Relaxed crystal structures

DyTl (Pm-3m), relaxed in PBE:
{"group": "Pm-3m", "cell": {"a": 3.797}, "sites": [["Dy", "1a", 0, 0, 0], ["Tl", "1b", 0.5, 0.5, 0.5]]}

Dy5Tl3 (P63/mcm), relaxed in PBE:
{"group": "P6_3/mcm", "cell": {"a": 9.035, "c": 6.639}, "sites": [["Dy", "4d", "1/3", "2/3", 0], ["Dy", "6g", 0.2348, 0, 0.25], ["Tl", "6g", 0.5974, 0, 0.25]]}

Dy2Tl (P63/mmc), relaxed in PBE:
{"group": "P6_3/mmc", "cell": {"a": 5.412, "c": 6.72}, "sites": [["Dy", "2a", 0, 0, 0], ["Dy", "2d", "1/3", "2/3", 0.75], ["Tl", "2c", "1/3", "2/3", 0.25]]}

Dy3Tl5 (Cmcm), relaxed in PBE:
{"group": "Cmcm", "cell": {"a": 10.124, "b": 8.137, "c": 10.56}, "sites": [["Dy", "4c", 0, 0.607, 0.25], ["Dy", "8e", 0.2076, 0, 0], ["Tl", "4c", 0, -0.0002, 0.25], ["Tl", "8f", 0, 0.3005, 0.4641], ["Tl", "8g", 0.2225, 0.2878, 0.25]]}

DyTl (P4/mmm), relaxed in PBE:
{"group": "P4/mmm", "cell": {"a": 3.57, "c": 4.273}, "sites": [["Dy", "1a", 0, 0, 0], ["Tl", "1d", 0.5, 0.5, 0.5]]}

Dy5Tl4 (P63/mcm), relaxed in PBE:
{"group": "P6_3/mcm", "cell": {"a": 9.331, "c": 6.713}, "sites": [["Dy", "4d", "1/3", "2/3", 0], ["Dy", "6g", 0.2885, 0, 0.25], ["Tl", "6g", 0.6253, 0, 0.25], ["Tl", "2b", 0, 0, 0]]}

Dy5Tl4 (Cmce), relaxed in PBE:
{"group": "Cmce", "cell": {"a": 16.025, "b": 8.29, "c": 7.899}, "sites": [["Dy", "4a", 0, 0, 0], ["Dy", "16g", 0.1383, 0.1816, 0.332], ["Tl", "8f", 0, 0.3702, 0.1303], ["Tl", "8d", 0.2106, 0, 0]]}

Dy4Tl3 (R-3), relaxed in PBE:
{"group": "R-3", "cell": {"a": 14.253, "c": 6.681}, "sites": [["Dy", "3a", 0, 0, 0], ["Dy", "3b", 0, 0, 0.5], ["Dy", "18f", 0.2527, 0.1993, 0.3209], ["Tl", "18f", 0.0475, 0.2227, 0.2036]]}

Dy3Tl2 (P4/mbm), relaxed in PBE:
{"group": "P4/mbm", "cell": {"a": 8.158, "c": 4.385}, "sites": [["Dy", "2a", 0, 0, 0], ["Dy", "4h", 0.1714, 0.6714, 0.5], ["Tl", "4g", 0.3691, 0.8691, 0]]}

Dy3Ga2 (P4/mbm), no spin, relaxed in PBE:
{"group": "P4/mbm", "cell": {"a": 7.641, "c": 4.33}, "sites": [["Dy", "2a", 0, 0, 0], ["Dy", "4h", 0.1743, 0.6743, 0.5], ["Ga", "4g", 0.38, 0.88, 0]]}

Dy3Al2 (P42/mnm), no spin, relaxed in PBE:
{"group": "P4_2/mnm", "cell": {"a": 8.235, "c": 7.586}, "sites": [["Dy", "4f", 0.3502, 0.3502, 0], ["Dy", "4g", 0.2017, 0.7983, 0], ["Dy", "4d", 0, 0.5, 0.25], ["Al", "8j", 0.1192, 0.1192, 0.1945]]}
